Relaxed structures from a DFT study of SiMe4 adsorbed on bare amorphous InGaZnO4

They can include metastable forms and reference structures, such as a clean host or a free molecule. Learned potentials proposed many of the starting structures, and made any amorphous part.

A slab (C4Ga12H18In12O51SiZn12), relaxed in r2SCAN+rVV10 with the first 49 atoms held:
110
Lattice="10.829 0 0 0.3179 10.7511 0 0 0 32" pbc="T T F"
H 6.159 1.301 5.038
H 9.985 6.903 5
O 6.706 1.677 5.732
H 1.831 8.44 5.737
O 10.09 6.826 5.95
H 6.772 5.285 6.134
O 8.868 9.608 6.05
O 2.513 8.651 6.381
H 3.297 10.146 6.561
Zn 3.717 7.121 6.902
Zn 6.086 3.032 7.03
O 6.423 4.947 6.963
O 2.601 5.678 7.016
In 7.698 0.346 7.124
Zn 0.766 6.134 7.088
Ga 9.493 8.29 7.071
O 3.888 10.652 7.162
O 5.386 7.717 7.442
O 4.489 2.702 8.114
O 0.259 7.92 8.051
O 1.716 3.176 8.243
Zn 1.709 9.127 8.236
Ga 4.83 9.322 8.173
O 7.258 2.042 8.269
In 2.622 1.39 8.402
H 9.552 5.044 8.396
O 10.501 5.272 8.447
O 8.415 7.617 8.45
O 6.345 10.305 8.376
In 3.377 4.463 8.578
In 6.727 6.307 8.645
O 9.246 10.389 8.787
O 0.994 0.127 8.881
O 3.435 8.629 9.243
In 5.629 1.426 9.6
O 8.09 4.944 9.619
O 4.987 5.459 9.582
Ga 10.218 0.599 9.681
O 9.913 2.411 9.734
Zn 8.079 2.971 9.749
In 10.23 7.105 9.838
In 7.68 9.351 9.783
In 0.573 3.853 9.89
O 3.678 0.929 10.12
O 2.184 5.177 10.183
Zn 4.381 7.154 10.381
O 6.287 7.765 10.385
O 6.467 2.804 10.964
Zn 2.419 8.977 10.968
O 6.56 0.066 11.008
O 0.611 8.42 10.973
O 10.434 5.53 11.193
O 8.831 8.293 11.18
Zn 5.689 4.55 11.292
O 1.507 2.471 11.435
Ga 8.695 5.01 11.416
O 9.991 0.292 11.526
Ga 2.929 1.268 11.793
O 3.23 7.308 11.918
Ga 7.113 7.513 12.119
Ga 10.212 9.254 12.066
In 2.361 5.382 12.23
O 7.145 5.661 12.158
O 9.019 3.426 12.287
O 2.871 10.263 12.285
In 10.65 2.036 12.634
O 4.253 4.562 12.602
In 6.407 1.171 12.684
O 4.352 1.675 12.902
O 5.789 8.387 13.253
Zn 3.898 8.466 13.355
O 8.347 7.81 13.552
O 1.212 4.699 13.823
O 10.68 9.57 13.843
O 6.529 2.899 13.93
Ga 4.686 3.282 13.853
Ga 8.267 3.4 14.011
Zn 1.879 10.395 13.984
O 1.333 1.48 14.056
O 7.488 10.629 14.234
O 9.363 1.955 14.353
Ga 7.05 8.882 14.529
Zn 9.037 0.11 14.596
O 2.519 8.727 14.667
O 8.852 4.95 14.836
Zn 0.815 8.049 14.81
Ga 8.597 6.806 15.094
Ga 10.746 5.033 15.165
In 1.943 3.053 15.256
O 3.894 3.318 15.441
O 10.449 6.842 15.491
H 10.545 0.047 16.008
O 7.452 7.886 16.008
O 0.476 3.853 16.374
H 9.594 9.758 16.826
C 10.229 10.649 16.895
H 2.184 0.793 16.962
H 9.32 0.8 17.066
H 2.055 8.675 17.148
H 1.192 2.009 17.827
C 1.671 1.027 17.905
H 0.722 7.966 18.084
C 1.477 8.756 18.076
Si 0.715 10.45 18.254
H 2.444 1.086 18.673
H 2.172 8.553 18.894
C 10.746 10.675 19.922
H 9.982 0.915 20.018
H 9.959 9.934 20.084
H 0.651 10.56 20.724

A slab (C4Ga12H18In12O51SiZn12), relaxed in r2SCAN+rVV10 with the first 49 atoms held:
110
Lattice="10.829 0 0 0.3179 10.7511 0 0 0 32" pbc="T T F"
H 6.159 1.301 5.038
H 9.985 6.903 5
O 6.706 1.677 5.732
H 1.831 8.44 5.737
O 10.09 6.826 5.95
H 6.772 5.285 6.134
O 8.868 9.608 6.05
O 2.513 8.651 6.381
H 3.297 10.146 6.561
Zn 3.717 7.121 6.902
Zn 6.086 3.032 7.03
O 6.423 4.947 6.963
O 2.601 5.678 7.016
In 7.698 0.346 7.124
Zn 0.766 6.134 7.088
Ga 9.493 8.29 7.071
O 3.888 10.652 7.162
O 5.386 7.717 7.442
O 4.489 2.702 8.114
O 0.259 7.92 8.051
O 1.716 3.176 8.243
Zn 1.709 9.127 8.236
Ga 4.83 9.322 8.173
O 7.258 2.042 8.269
In 2.622 1.39 8.402
H 9.552 5.044 8.396
O 10.501 5.272 8.447
O 8.415 7.617 8.45
O 6.345 10.305 8.376
In 3.377 4.463 8.578
In 6.727 6.307 8.645
O 9.246 10.389 8.787
O 0.994 0.127 8.881
O 3.435 8.629 9.243
In 5.629 1.426 9.6
O 8.09 4.944 9.619
O 4.987 5.459 9.582
Ga 10.218 0.599 9.681
O 9.913 2.411 9.734
Zn 8.079 2.971 9.749
In 10.23 7.105 9.838
In 7.68 9.351 9.783
In 0.573 3.853 9.89
O 3.678 0.929 10.12
O 2.184 5.177 10.183
Zn 4.381 7.154 10.381
O 6.287 7.765 10.385
O 6.467 2.804 10.964
Zn 2.419 8.977 10.968
O 6.558 0.065 11.004
O 0.612 8.415 10.982
O 10.434 5.528 11.191
O 8.832 8.294 11.181
Zn 5.691 4.551 11.289
O 1.504 2.467 11.431
Ga 8.696 5.005 11.417
O 9.991 0.288 11.525
Ga 2.927 1.266 11.794
O 3.234 7.312 11.919
Ga 7.112 7.511 12.116
Ga 10.213 9.252 12.077
In 2.365 5.391 12.226
O 7.147 5.659 12.159
O 9.023 3.422 12.291
O 2.87 10.261 12.29
In 10.65 2.026 12.633
O 4.255 4.565 12.6
In 6.407 1.168 12.68
O 4.354 1.679 12.898
O 5.787 8.379 13.254
Zn 3.895 8.475 13.358
O 8.347 7.808 13.548
Ga 4.696 3.284 13.848
O 1.213 4.715 13.817
O 6.535 2.894 13.931
O 10.684 9.578 13.855
O 1.348 1.488 14.046
Ga 8.273 3.391 14.014
Zn 1.875 10.399 13.996
O 7.486 10.627 14.218
O 9.374 1.95 14.36
Ga 7.05 8.883 14.521
Zn 9.039 0.111 14.621
O 2.522 8.733 14.677
O 8.851 4.944 14.84
Zn 0.823 8.052 14.822
Ga 8.594 6.799 15.083
In 1.953 3.083 15.217
Ga 10.745 5.031 15.167
O 3.903 3.325 15.437
O 10.445 6.841 15.481
O 7.463 7.89 16.005
H 10.294 0.195 16.422
O 0.494 3.851 16.366
H 9.346 9.59 16.428
C 9.758 10.479 16.933
H 8.657 0.468 17.109
H 1.723 9.063 17.483
H 0.58 7.716 17.664
C 0.978 8.612 18.148
Si 10.432 9.802 18.579
H 8.573 8.19 18.77
H 0.714 1.032 19.032
H 1.511 8.283 19.043
C 9.029 8.928 19.435
C 10.759 0.493 19.57
H 8.246 9.631 19.73
H 9.964 1.209 19.792
H 9.369 8.412 20.335
H 0.35 0.157 20.52

A slab (C4Ga12H18In12O51SiZn12), relaxed in r2SCAN+rVV10 with the first 49 atoms held:
110
Lattice="10.829 0 0 0.3179 10.7511 0 0 0 32" pbc="T T F"
H 6.159 1.301 5.038
H 9.985 6.903 5
O 6.706 1.677 5.732
H 1.831 8.44 5.737
O 10.09 6.826 5.95
H 6.772 5.285 6.134
O 8.868 9.608 6.05
O 2.513 8.651 6.381
H 3.297 10.146 6.561
Zn 3.717 7.121 6.902
Zn 6.086 3.032 7.03
O 6.423 4.947 6.963
O 2.601 5.678 7.016
In 7.698 0.346 7.124
Zn 0.766 6.134 7.088
Ga 9.493 8.29 7.071
O 3.888 10.652 7.162
O 5.386 7.717 7.442
O 4.489 2.702 8.114
O 0.259 7.92 8.051
O 1.716 3.176 8.243
Zn 1.709 9.127 8.236
Ga 4.83 9.322 8.173
O 7.258 2.042 8.269
In 2.622 1.39 8.402
H 9.552 5.044 8.396
O 10.501 5.272 8.447
O 8.415 7.617 8.45
O 6.345 10.305 8.376
In 3.377 4.463 8.578
In 6.727 6.307 8.645
O 9.246 10.389 8.787
O 0.994 0.127 8.881
O 3.435 8.629 9.243
In 5.629 1.426 9.6
O 8.09 4.944 9.619
O 4.987 5.459 9.582
Ga 10.218 0.599 9.681
O 9.913 2.411 9.734
Zn 8.079 2.971 9.749
In 10.23 7.105 9.838
In 7.68 9.351 9.783
In 0.573 3.853 9.89
O 3.678 0.929 10.12
O 2.184 5.177 10.183
Zn 4.381 7.154 10.381
O 6.287 7.765 10.385
O 6.467 2.804 10.964
Zn 2.419 8.977 10.968
O 6.56 0.066 11.008
O 0.611 8.42 10.972
O 10.434 5.53 11.193
O 8.832 8.293 11.18
Zn 5.689 4.55 11.292
O 1.507 2.471 11.435
Ga 8.695 5.01 11.416
O 9.991 0.292 11.525
Ga 2.929 1.268 11.793
O 3.23 7.307 11.918
Ga 7.113 7.513 12.119
Ga 10.212 9.254 12.066
In 2.361 5.382 12.23
O 7.145 5.661 12.158
O 9.019 3.426 12.286
O 2.871 10.263 12.285
In 10.65 2.037 12.634
O 4.253 4.562 12.602
In 6.407 1.171 12.684
O 4.352 1.675 12.902
O 5.789 8.387 13.253
Zn 3.898 8.465 13.355
O 8.347 7.81 13.552
O 1.212 4.7 13.823
O 10.68 9.57 13.843
O 6.529 2.899 13.93
Ga 4.686 3.281 13.854
Ga 8.266 3.401 14.01
Zn 1.88 10.395 13.983
O 1.333 1.48 14.055
O 7.488 10.63 14.234
O 9.363 1.956 14.352
Ga 7.05 8.882 14.529
Zn 9.037 0.11 14.595
O 2.519 8.727 14.666
O 8.852 4.951 14.835
Zn 0.814 8.049 14.81
Ga 8.597 6.806 15.095
Ga 10.746 5.034 15.165
In 1.942 3.054 15.255
O 3.893 3.317 15.442
O 10.448 6.843 15.492
H 10.546 0.067 16.007
O 7.452 7.887 16.008
O 0.475 3.853 16.373
H 9.598 9.764 16.815
C 10.23 10.657 16.892
H 2.189 0.8 16.973
H 9.315 0.803 17.069
H 2.058 8.684 17.143
H 1.19 2.012 17.834
C 1.669 1.031 17.913
H 0.721 7.968 18.068
C 1.475 8.759 18.068
Si 0.712 10.453 18.253
H 2.437 1.089 18.687
H 2.167 8.552 18.888
C 10.737 10.671 19.919
H 9.972 0.911 20.014
H 9.949 9.931 20.075
H 0.638 10.555 20.723

A slab (C4Ga12H18In12O51SiZn12), relaxed in r2SCAN+rVV10 with the first 49 atoms held:
110
Lattice="10.829 0 0 0.3179 10.7511 0 0 0 32" pbc="T T F"
H 6.159 1.301 5.038
H 9.985 6.903 5
O 6.706 1.677 5.732
H 1.831 8.44 5.737
O 10.09 6.826 5.95
H 6.772 5.285 6.134
O 8.868 9.608 6.05
O 2.513 8.651 6.381
H 3.297 10.146 6.561
Zn 3.717 7.121 6.902
Zn 6.086 3.032 7.03
O 6.423 4.947 6.963
O 2.601 5.678 7.016
In 7.698 0.346 7.124
Zn 0.766 6.134 7.088
Ga 9.493 8.29 7.071
O 3.888 10.652 7.162
O 5.386 7.717 7.442
O 4.489 2.702 8.114
O 0.259 7.92 8.051
O 1.716 3.176 8.243
Zn 1.709 9.127 8.236
Ga 4.83 9.322 8.173
O 7.258 2.042 8.269
In 2.622 1.39 8.402
H 9.552 5.044 8.396
O 10.501 5.272 8.447
O 8.415 7.617 8.45
O 6.345 10.305 8.376
In 3.377 4.463 8.578
In 6.727 6.307 8.645
O 9.246 10.389 8.787
O 0.994 0.127 8.881
O 3.435 8.629 9.243
In 5.629 1.426 9.6
O 8.09 4.944 9.619
O 4.987 5.459 9.582
Ga 10.218 0.599 9.681
O 9.913 2.411 9.734
Zn 8.079 2.971 9.749
In 10.23 7.105 9.838
In 7.68 9.351 9.783
In 0.573 3.853 9.89
O 3.678 0.929 10.12
O 2.184 5.177 10.183
Zn 4.381 7.154 10.381
O 6.287 7.765 10.385
O 6.467 2.804 10.964
Zn 2.419 8.977 10.968
O 6.561 0.066 11.006
O 0.613 8.415 10.976
O 10.433 5.528 11.191
O 8.832 8.292 11.181
Zn 5.69 4.551 11.29
O 1.506 2.47 11.428
Ga 8.694 5.007 11.42
O 9.989 0.287 11.524
Ga 2.927 1.265 11.795
O 3.233 7.312 11.918
Ga 7.112 7.513 12.119
Ga 10.214 9.25 12.068
In 2.365 5.392 12.226
O 7.144 5.662 12.157
O 9.019 3.427 12.298
O 2.867 10.261 12.29
In 10.649 2.032 12.624
O 4.253 4.564 12.601
In 6.407 1.173 12.68
O 4.353 1.678 12.9
O 5.784 8.387 13.249
Zn 3.892 8.474 13.359
O 8.345 7.813 13.555
O 1.218 4.724 13.825
O 10.685 9.571 13.846
O 6.533 2.897 13.929
Ga 4.693 3.284 13.85
O 1.346 1.49 14.038
Ga 8.272 3.391 14.028
Zn 1.88 10.402 14.002
O 7.483 10.632 14.23
O 9.372 1.939 14.345
Ga 7.041 8.885 14.523
Zn 9.046 0.095 14.571
O 2.515 8.73 14.673
O 8.851 4.956 14.835
Zn 0.814 8.053 14.82
Ga 8.596 6.815 15.103
In 1.948 3.08 15.216
Ga 10.742 5.038 15.166
O 3.897 3.324 15.438
O 10.448 6.844 15.499
O 7.445 7.898 16.008
H 10.257 0.511 16.313
O 0.46 3.821 16.349
H 9.168 10.06 16.517
H 7.209 1.868 16.584
H 8.584 2.98 16.809
C 9.979 10.639 16.998
C 7.88 2.318 17.322
H 10.65 9.889 17.426
H 7.269 2.933 17.987
Si 8.863 1.047 18.275
H 10.82 2.512 18.553
H 7.337 10.218 18.776
C 10.226 1.887 19.227
C 7.767 0.003 19.366
H 0.06 1.17 19.718
H 8.664 10.009 19.917
H 9.814 2.539 20.001
H 7.238 0.619 20.097
